Relaxed surfaces of Hf3C2N (P-3m1)

Miller indices refer to the conventional cell with roughly a = 3.3 Å, c = 8.0 Å. A slab's termination, or an adsorbate's site, needn't be the most stable one. Unless it was free, the lattice is the bulk crystal's, which may come from another functional.

A (10-12) slab (8 C, 12 Hf and 4 N atoms), relaxed in RPBE:
24
Lattice="3.2875 0 0 0 9.8627 0 0 0 22.0209" pbc="T T F"
C 1.644 4.911 7.468
C 1.644 8.268 7.534
N 1.644 1.625 7.551
Hf 0 3.311 7.622
Hf 0 6.568 7.604
Hf 0 9.848 7.669
N 0 0.001 9.814
C 0 3.265 9.814
C 0 6.599 9.835
Hf 1.644 1.696 9.887
Hf 1.644 4.93 9.871
Hf 1.644 8.167 9.867
Hf 0 6.524 12.134
Hf 0 0.053 12.154
C 1.644 1.62 12.186
Hf 0 3.289 12.15
C 1.644 4.954 12.207
N 1.644 8.218 12.207
Hf 1.644 1.652 14.417
Hf 1.644 4.908 14.399
Hf 1.644 8.235 14.352
N 0 6.595 14.47
C 0 9.814 14.486
C 0 3.309 14.553

A (10-12) slab with H added as an adsorbate (16 C, 1 H, 24 Hf and 8 N atoms), relaxed in RPBE with the first 24 atoms held:
49
Lattice="6.575 0 0 0 9.8627 0 0 0 22.0209" pbc="T T F"
C 1.644 4.911 6.218
C 4.931 4.911 6.218
N 1.644 1.625 6.301
N 4.931 1.625 6.301
C 1.644 8.268 6.284
C 4.931 8.268 6.284
Hf 0 3.311 6.372
Hf 3.287 3.311 6.372
Hf 0 6.568 6.354
Hf 3.287 6.568 6.354
Hf 0 9.848 6.419
Hf 3.287 9.848 6.419
N 0 0.001 8.564
N 3.287 0.001 8.564
Hf 1.644 1.696 8.637
Hf 4.931 1.696 8.637
C 0 3.265 8.564
C 3.287 3.265 8.564
Hf 1.644 4.93 8.621
Hf 4.931 4.93 8.621
C 0 6.599 8.585
C 3.287 6.599 8.585
Hf 1.644 8.167 8.617
Hf 4.931 8.167 8.617
Hf 0 0.044 10.889
Hf 3.287 0.038 10.875
C 1.642 1.623 10.939
C 4.933 1.623 10.939
Hf 0 3.28 10.906
Hf 3.287 3.29 10.897
Hf 0 6.532 10.88
Hf 3.287 6.539 10.87
C 1.64 4.953 10.966
C 4.935 4.953 10.966
N 1.642 8.217 10.954
N 4.933 8.217 10.954
Hf 1.68 1.615 13.141
Hf 4.895 1.615 13.141
Hf 1.682 4.954 13.137
Hf 4.893 4.954 13.137
Hf 1.637 8.241 13.093
Hf 4.938 8.241 13.093
N 0 6.61 13.216
N 3.287 6.591 13.235
C 0 9.822 13.241
C 3.287 9.829 13.232
C 3.287 3.322 13.298
C 0 3.346 13.362
H 0 2.928 14.415

A (10-12) slab with H added as an adsorbate (16 C, 1 H, 24 Hf and 8 N atoms), relaxed in RPBE with the first 24 atoms held:
49
Lattice="6.575 0 0 0 9.8627 0 0 0 22.0209" pbc="T T F"
C 1.644 4.911 6.218
C 4.931 4.911 6.218
N 1.644 1.625 6.301
N 4.931 1.625 6.301
C 1.644 8.268 6.284
C 4.931 8.268 6.284
Hf 0 3.311 6.372
Hf 3.287 3.311 6.372
Hf 0 6.568 6.354
Hf 3.287 6.568 6.354
Hf 0 9.848 6.419
Hf 3.287 9.848 6.419
N 0 0.001 8.564
N 3.287 0.001 8.564
Hf 1.644 1.696 8.637
Hf 4.931 1.696 8.637
C 0 3.265 8.564
C 3.287 3.265 8.564
Hf 1.644 4.93 8.621
Hf 4.931 4.93 8.621
C 0 6.599 8.585
C 3.287 6.599 8.585
Hf 1.644 8.167 8.617
Hf 4.931 8.167 8.617
Hf 0.022 0.026 10.942
Hf 3.265 0.026 10.942
C 1.644 1.617 10.944
C 4.931 1.614 10.928
Hf 0.001 3.295 10.901
Hf 3.286 3.295 10.901
C 4.931 4.963 10.949
Hf 0.018 6.552 10.906
Hf 3.269 6.552 10.906
N 1.644 8.229 10.878
C 1.644 4.962 10.959
N 4.931 8.226 10.972
Hf 4.931 4.92 13.142
Hf 4.931 8.24 13.13
Hf 1.644 1.667 13.179
Hf 4.931 1.66 13.169
Hf 1.644 4.918 13.157
N 3.3 6.594 13.192
N 6.562 6.594 13.192
C 3.296 9.827 13.235
C 6.567 9.827 13.236
C 0 3.314 13.296
C 3.287 3.314 13.296
Hf 1.643 8.233 13.439
H 1.644 7.995 15.315
